Relaxed structures: P-3m1 HfS2(0001) on R-3m B6O(0001)

7 cells of HfS2(0001) on 3 of B6O(0001), with [5-4-10] along [1-100]; the film is strained by −3.1% and −3.1% in the plane and +3.2% along its normal. The learned potential PET-MAD placed the film on the substrate, for up to three pairs of terminations. DFT then relaxed up to 6 Å on each side of the interface, with the rest of the substrate held and the rest of the film rigid, and the same atoms of each slab alone.

The interface (144 B, 28 Hf, 24 O and 56 S atoms), relaxed in r2SCAN+rVV10:
252
Lattice="0 9.3058 0 -8.0591 -4.6529 0 0 0 51.2" pbc="T T F"
B -6.19 -3.572 6.825
B -5.372 -2.159 6.825
B -7.245 1.081 6.823
B -3.503 1.081 6.825
B -1.873 1.081 6.823
B -2.686 2.494 6.825
B -4.559 5.734 6.823
B -0.817 5.734 6.825
B 0.001 7.147 6.825
O -2.686 -1.55 7.57
O -5.372 3.103 7.57
O 0.001 3.103 7.57
B -6.801 -2.275 7.783
B -3.942 -2.275 7.777
B -2.686 -0.099 7.779
B -6.628 2.378 7.777
B -4.114 2.378 7.783
B -1.255 2.378 7.777
B -5.372 4.554 7.779
B 0 4.554 7.779
B -1.428 7.03 7.783
B -6.802 -3.925 8.44
B -5.373 -1.45 8.44
B -6.628 0.726 8.437
B -4.115 0.728 8.44
B -1.255 0.726 8.437
B -2.687 3.203 8.44
B -3.941 5.379 8.437
B -1.429 5.381 8.44
B 0 7.856 8.44
O -5.372 0.001 8.729
O 0 0.001 8.729
O -2.686 4.654 8.729
B -6.254 -2.591 9.472
B -4.49 -2.591 9.47
B -8.058 0.533 9.472
B -2.685 0.533 9.472
B -7.177 2.062 9.47
B -3.568 2.061 9.472
B -1.804 2.062 9.47
B -5.371 5.186 9.472
B -0.882 6.714 9.472
B -7.169 -2.065 10.779
B -3.576 -2.065 10.779
B -2.686 -0.523 10.779
B -6.263 2.588 10.779
B -4.483 2.588 10.779
B -0.89 2.588 10.779
B -5.373 4.13 10.779
B 0 4.13 10.779
B -1.796 7.241 10.779
O -5.373 0 11.61
O 0 0 11.61
O -2.686 4.653 11.61
B -6.647 -0.736 11.837
B -4.098 -0.736 11.837
B -1.275 -0.736 11.837
B -5.373 1.472 11.837
B 0 1.472 11.837
B -6.784 3.917 11.837
B -3.961 3.917 11.837
B -1.412 3.917 11.837
B -2.686 6.125 11.837
B -6.647 -2.366 12.483
B -4.098 -2.366 12.483
B -2.686 0.079 12.483
B -6.784 2.287 12.483
B -3.961 2.287 12.483
B -1.412 2.287 12.483
B -5.373 4.732 12.483
B 0 4.732 12.483
B -1.275 6.94 12.483
O -5.373 -3.102 12.71
O -2.686 1.551 12.71
O 0 6.204 12.71
B -7.169 -1.037 13.541
B -3.576 -1.037 13.541
B -1.796 -1.037 13.541
B -5.373 2.074 13.541
B 0 2.074 13.541
B -6.263 3.616 13.541
B -4.483 3.616 13.541
B -0.89 3.616 13.541
B -2.686 6.727 13.541
B -6.263 -0.514 14.866
B -4.483 -0.514 14.866
B -0.89 -0.514 14.866
B -5.373 1.028 14.866
B 0 1.028 14.866
B -7.169 4.139 14.866
B -3.576 4.139 14.866
B -1.796 4.139 14.866
B -2.686 5.681 14.866
O -5.373 -3.102 15.697
O -2.686 1.551 15.697
O 0 6.204 15.697
B -6.647 -3.838 15.924
B -5.373 -1.63 15.924
B -6.784 0.815 15.924
B -3.961 0.815 15.924
B -1.412 0.815 15.924
B -2.686 3.023 15.924
B -4.098 5.468 15.924
B -1.275 5.468 15.924
B 0 7.676 15.924
B -6.784 -0.815 16.57
B -3.961 -0.815 16.57
B -1.412 -0.815 16.57
B -5.373 1.63 16.57
B 0 1.63 16.57
B -6.647 3.838 16.57
B -4.098 3.838 16.57
B -1.275 3.838 16.57
B -2.686 6.283 16.57
O -2.686 -1.551 16.797
O -5.373 3.102 16.797
O 0 3.102 16.797
B -7.171 -4.139 17.625
B -5.378 -1.027 17.638
B -6.26 0.518 17.639
B -4.481 0.509 17.639
B -0.89 0.512 17.625
B -8.058 3.627 17.626
B -2.69 3.625 17.619
B -3.575 5.17 17.619
B -1.794 5.164 17.619
B -2.682 2.578 18.939
B -4.487 5.686 18.938
B -0.892 5.696 18.94
B -5.384 -2.082 18.97
B -3.565 1.033 18.972
B -1.787 1.042 18.953
B -7.171 1.051 18.974
B -6.265 5.68 18.953
B -0.009 7.239 18.956
O -8.045 -1.541 19.748
O -2.702 -1.542 19.748
O -5.374 3.086 19.75
B -6.8 -2.295 20.029
B -3.963 -2.285 19.999
B -8.058 -0.079 20.003
B -2.672 -0.086 20.031
B -6.649 2.384 20.035
B -4.1 2.365 20.002
B -1.264 2.384 19.997
B -5.365 4.556 19.998
B -1.433 7.02 20
B -1.247 0.771 20.642
B -2.668 3.193 20.615
B -6.77 5.348 20.642
B -3.962 5.368 20.614
B -1.431 5.399 20.616
B -0.046 7.842 20.647
B -5.389 -1.47 20.683
B -6.641 0.749 20.689
B -4.091 0.723 20.687
O -5.373 0.001 20.84
O -0.001 0.001 20.884
O -2.688 4.654 20.859
B -6.251 -2.698 21.718
B -2.595 0.592 21.72
B -7.276 2.11 21.726
B -3.524 2.087 21.666
B -1.766 2.124 21.675
B -5.338 5.123 21.675
B -0.045 5.21 21.669
B -4.493 6.664 21.662
B -0.959 6.712 21.678
S -4.058 2.781 23.306
S -0.359 4.385 23.31
S -3.632 6.792 23.307
S -7.017 -2.878 23.448
S -2.057 0.009 23.447
S -7.034 2.868 23.455
S -5.369 0.014 23.709
Hf -1.766 2.547 24.211
Hf -4.954 4.903 24.202
Hf -1.351 6.469 24.205
Hf -0.003 9.293 25.074
Hf -6.894 -1.1 25.317
Hf -3.672 -0.771 25.317
Hf -5.559 1.861 25.334
S -2.685 4.645 25.465
S -0.444 1.996 26.341
S -6.079 4.058 26.34
S -1.509 7.89 26.329
S -5.084 -2.319 26.443
S -7.52 0.907 26.44
S -3.493 1.41 26.434
S -6.515 -3.319 29.419
S -5.363 0.005 29.419
S -1.909 0.669 29.419
S -7.666 2.663 29.419
S -4.212 3.328 29.419
S -0.758 3.993 29.419
S -3.061 6.652 29.419
Hf -8.05 -4.648 30.909
Hf -6.898 -1.325 30.909
Hf -3.444 -0.66 30.909
Hf -5.747 1.999 30.909
Hf -2.293 2.663 30.909
Hf -4.596 5.322 30.909
Hf -1.142 5.987 30.909
S -4.979 -1.989 32.4
S -7.282 0.67 32.4
S -3.828 1.335 32.4
S -0.374 2 32.4
S -6.131 3.994 32.4
S -2.677 4.658 32.4
S -1.525 7.982 32.4
S -6.515 -3.319 35.49
S -5.363 0.005 35.49
S -1.909 0.669 35.49
S -7.666 2.663 35.49
S -4.212 3.328 35.49
S -0.758 3.993 35.49
S -3.061 6.652 35.49
Hf -8.05 -4.648 36.981
Hf -6.898 -1.325 36.981
Hf -3.444 -0.66 36.981
Hf -5.747 1.999 36.981
Hf -2.293 2.663 36.981
Hf -4.596 5.322 36.981
Hf -1.142 5.987 36.981
S -4.979 -1.989 38.472
S -7.282 0.67 38.472
S -3.828 1.335 38.472
S -0.374 2 38.472
S -6.131 3.994 38.472
S -2.677 4.658 38.472
S -1.525 7.982 38.472
S -6.511 -3.319 41.479
S -5.36 0.005 41.479
S -1.906 0.669 41.479
S -7.663 2.664 41.479
S -4.209 3.328 41.479
S -0.755 3.993 41.479
S -3.057 6.652 41.479
Hf -6.888 -1.326 42.964
Hf -3.434 -0.661 42.964
Hf -5.736 1.998 42.964
Hf -2.282 2.662 42.964
Hf -8.039 4.656 42.964
Hf -4.585 5.321 42.964
Hf -1.131 5.986 42.964
S -4.973 -1.989 44.453
S -7.276 0.67 44.453
S -3.822 1.334 44.453
S -0.368 1.999 44.453
S -6.125 3.993 44.453
S -2.671 4.658 44.453
S -1.52 7.981 44.453

The strained slab of P-3m1 HfS2(0001) alone (28 Hf and 56 S atoms), relaxed in r2SCAN+rVV10:
84
Lattice="0 9.3058 0 -8.0591 -4.6529 0 0 0 34.56" pbc="T T F"
S -6.528 -3.333 6.76
S -5.377 -0.01 6.761
S -1.923 0.656 6.76
S -7.678 2.647 6.76
S -4.225 3.312 6.762
S -0.771 3.977 6.762
S -3.073 6.635 6.76
Hf -3.456 -0.679 8.249
Hf -4.608 5.303 8.249
Hf -0.002 9.29 8.246
Hf -6.91 -1.344 8.253
Hf -5.759 1.979 8.253
Hf -2.304 2.645 8.255
Hf -1.154 5.968 8.252
S -4.991 -2.003 9.735
S -7.295 0.655 9.739
S -3.841 1.319 9.738
S -0.386 1.984 9.737
S -6.144 3.98 9.736
S -2.691 4.646 9.737
S -1.538 7.969 9.736
S -6.526 -3.327 12.765
S -5.375 -0.004 12.765
S -1.921 0.661 12.765
S -7.677 2.655 12.765
S -4.223 3.32 12.765
S -0.769 3.985 12.765
S -3.072 6.643 12.765
Hf -6.91 -1.333 14.256
Hf -3.456 -0.669 14.256
Hf -5.758 1.99 14.256
Hf -2.304 2.655 14.256
Hf -4.607 5.314 14.256
Hf -1.153 5.978 14.256
Hf -0.002 9.302 14.256
S -4.991 -1.997 15.747
S -7.293 0.662 15.747
S -3.839 1.326 15.747
S -0.385 1.991 15.747
S -6.142 3.985 15.747
S -2.688 4.65 15.747
S -1.537 7.973 15.747
S -6.526 -3.327 18.837
S -5.375 -0.004 18.837
S -1.921 0.661 18.837
S -7.677 2.655 18.837
S -4.223 3.32 18.837
S -0.769 3.985 18.837
S -3.072 6.643 18.837
Hf -6.91 -1.333 20.328
Hf -3.456 -0.669 20.328
Hf -5.758 1.99 20.328
Hf -2.304 2.655 20.328
Hf -4.607 5.314 20.328
Hf -1.153 5.978 20.328
Hf -0.002 9.302 20.328
S -4.991 -1.997 21.819
S -7.293 0.662 21.819
S -3.839 1.326 21.819
S -0.385 1.991 21.819
S -6.142 3.985 21.819
S -2.688 4.65 21.819
S -1.537 7.973 21.819
S -6.522 -3.327 24.826
S -5.371 -0.004 24.826
S -1.917 0.661 24.826
S -7.674 2.655 24.826
S -4.22 3.32 24.826
S -0.766 3.985 24.826
S -3.069 6.643 24.826
Hf -6.899 -1.334 26.311
Hf -3.445 -0.67 26.311
Hf -5.748 1.989 26.311
Hf -2.294 2.654 26.311
Hf -8.05 4.648 26.311
Hf -4.596 5.313 26.311
Hf -1.143 5.978 26.311
S -4.985 -1.998 27.8
S -7.287 0.661 27.8
S -3.833 1.326 27.8
S -0.38 1.991 27.8
S -6.136 3.985 27.8
S -2.682 4.649 27.8
S -1.531 7.973 27.8
